Relaxed point defects in MgAsCaI (P-3m1)

Each is one defect in a periodic cell, named by the atoms that it adds and removes. Nearby atoms may have rearranged, and its site needn't be the most stable one. Unless it was free, the lattice is the bulk crystal's, which may come from another functional.

Li in place of one Mg atom (As14Ca14I14LiMg13, charge +1), relaxed in r2SCAN+rVV10:
56
Lattice="-8.7232 -7.5545 0 -10.904 3.7773 0 0 0 -14.1597" pbc="T T T"
Mg -15.355 -1.212 -13.303
Mg -8.817 2.562 -13.311
Mg -13.116 -5.023 -13.197
Mg -10.948 -1.235 -13.176
Mg -6.595 -1.195 -13.17
Mg -2.237 -1.244 -13.185
As -6.983 -6.04 -13.021
Li -9.156 -4.791 -12.896
As -13.19 -2.491 -12.393
As -4.423 -2.506 -12.397
As -10.957 1.3 -12.415
As -6.615 1.362 -12.4
As -11.06 -6.297 -12.302
As -8.803 -2.385 -12.299
Ca -6.675 -3.665 -10.689
Ca -0.164 0.05 -10.698
Ca -13.161 0.029 -10.621
Ca -4.419 -0.001 -10.576
Ca -8.804 0.08 -10.608
Ca -15.095 -3.876 -10.494
Ca -10.961 -3.722 -10.542
I -15.427 -1.262 -8.905
I -8.796 2.667 -8.891
I -8.736 -5.035 -8.823
I -2.216 -1.254 -8.77
I -10.969 -1.194 -8.77
I -6.637 -1.23 -8.781
I -13.031 -5.09 -8.668
I -13.089 -2.449 -5.497
I -4.306 -2.524 -5.388
I -6.469 1.147 -5.418
I -10.79 1.227 -5.394
I -10.758 -6.29 -5.259
I -8.657 -2.677 -5.298
I -17.417 -2.536 -5.277
Ca -15.116 -3.893 -3.708
Ca -11.044 -3.684 -3.639
Ca -8.644 -0.115 -3.554
Ca -12.998 0.015 -3.591
Ca -6.388 -3.769 -3.475
Ca -4.281 -0.034 -3.523
Ca -10.826 3.65 -3.48
As -15.079 -1.239 -1.861
As -8.642 2.351 -1.862
As -12.979 -5.061 -1.77
As -10.828 -1.348 -1.756
As -6.509 -1.296 -1.732
As -2.135 -1.264 -1.75
Mg -17.017 -2.761 -1.278
As -8.33 -5.262 -1.122
Mg -6.472 1.231 -0.951
Mg -13.029 -2.541 -0.934
Mg -4.326 -2.495 -0.932
Mg -10.898 1.194 -0.947
Mg -10.802 -6.317 -0.793
Mg -8.65 -2.583 -0.782

Li in place of one Mg atom (As28Ca28I28LiMg27, charge -1), relaxed in r2SCAN+rVV10:
112
Lattice="0 -15.109 0 -15.2656 3.7773 0 -6.5424 -3.7773 -14.1597" pbc="T T T"
Mg -10.886 -16.392 -13.213
Li -6.542 -16.37 -13.221
Mg -17.463 -12.616 -13.213
Mg -13.075 -12.6 -13.221
Mg -8.694 -12.594 -13.214
Mg -19.656 -8.818 -13.213
Mg -15.273 -8.824 -13.22
Mg -10.907 -8.815 -13.219
Mg -6.544 -8.806 -13.219
Mg -17.448 -5.038 -13.219
Mg -13.086 -5.038 -13.216
Mg -8.735 -5.01 -13.214
Mg -15.269 -1.261 -13.217
Mg -19.619 -1.234 -13.213
As -8.729 -17.632 -12.393
As -19.62 -13.855 -12.394
As -15.254 -13.851 -12.403
As -10.898 -13.853 -12.408
As -6.542 -13.843 -12.393
As -17.45 -10.076 -12.408
As -13.087 -10.078 -12.402
As -8.729 -10.063 -12.403
As -19.624 -6.287 -12.403
As -15.267 -6.302 -12.401
As -10.911 -6.304 -12.402
As -6.544 -6.292 -12.408
As -17.444 -2.528 -12.402
As -13.095 -2.521 -12.402
Ca -8.673 -15.138 -10.683
Ca -19.677 -11.363 -10.683
Ca -6.542 -3.724 -10.684
Ca -13.075 -15.115 -10.632
Ca -6.544 -11.36 -10.644
Ca -15.28 -11.341 -10.634
Ca -10.893 -11.345 -10.632
Ca -17.459 -7.567 -10.632
Ca -13.083 -7.557 -10.63
Ca -8.717 -7.546 -10.632
Ca -19.636 -3.769 -10.63
Ca -15.267 -3.777 -10.628
Ca -10.879 -3.764 -10.643
Ca -17.471 0.011 -10.644
I -6.543 -16.373 -8.784
I -17.462 -12.585 -8.817
I -13.088 -12.592 -8.813
I -8.725 -12.61 -8.815
I -4.361 -12.608 -8.818
I -15.265 -8.816 -8.81
I -10.902 -8.818 -8.813
I -6.544 -8.827 -8.814
I -17.45 -5.041 -8.812
I -13.077 -5.036 -8.819
I -8.707 -5.033 -8.815
I -4.376 -5.032 -8.815
I -15.272 -1.256 -8.816
I -10.89 -1.25 -8.816
I -6.54 -13.851 -5.359
I -10.904 -13.844 -5.359
I -17.457 -10.075 -5.396
I -13.07 -10.076 -5.395
I -8.719 -10.077 -5.36
I -4.353 -10.073 -5.365
I -15.262 -6.277 -5.393
I -10.905 -6.298 -5.366
I -6.543 -6.299 -5.361
I -17.445 -2.511 -5.363
I -13.089 -2.511 -5.362
I -8.73 -2.52 -5.36
I -4.367 -2.516 -5.358
I -15.268 1.271 -5.366
Ca -15.265 -11.294 -3.555
Ca -2.148 -11.345 -3.554
Ca -13.112 -7.568 -3.555
Ca -4.34 -15.096 -3.532
Ca -10.921 -11.319 -3.53
Ca -6.528 -11.333 -3.539
Ca -8.734 -7.561 -3.539
Ca -4.351 -7.563 -3.539
Ca -15.267 -3.793 -3.532
Ca -10.917 -3.787 -3.539
Ca -6.544 -3.779 -3.54
Ca -2.175 -3.765 -3.54
Ca -13.093 0.013 -3.539
Ca -8.724 0.003 -3.54
As -8.723 -12.591 -1.77
As -4.349 -12.594 -1.771
As -15.264 -8.812 -1.848
As -10.914 -8.817 -1.771
As -6.54 -8.816 -1.772
As -2.17 -8.82 -1.77
As -13.094 -5.043 -1.771
As -8.726 -5.04 -1.77
As -4.362 -5.037 -1.771
As -15.267 -1.256 -1.771
As -10.906 -1.26 -1.771
As -6.544 -1.259 -1.769
As -2.179 -1.247 -1.771
As -13.087 2.53 -1.771
Mg -8.728 -10.068 -0.95
Mg -6.543 -6.299 -0.952
Mg -8.725 -2.521 -0.951
Mg -4.354 -2.513 -0.95
Mg -6.534 -13.844 -0.949
Mg -2.113 -13.81 -0.905
Mg -4.347 -10.079 -0.95
Mg -13.15 -10.034 -0.904
Mg -15.265 -6.371 -0.904
Mg -10.918 -6.303 -0.949
Mg -2.179 -6.302 -0.95
Mg -13.089 -2.526 -0.949
Mg -15.266 1.273 -0.949
Mg -10.912 1.264 -0.949
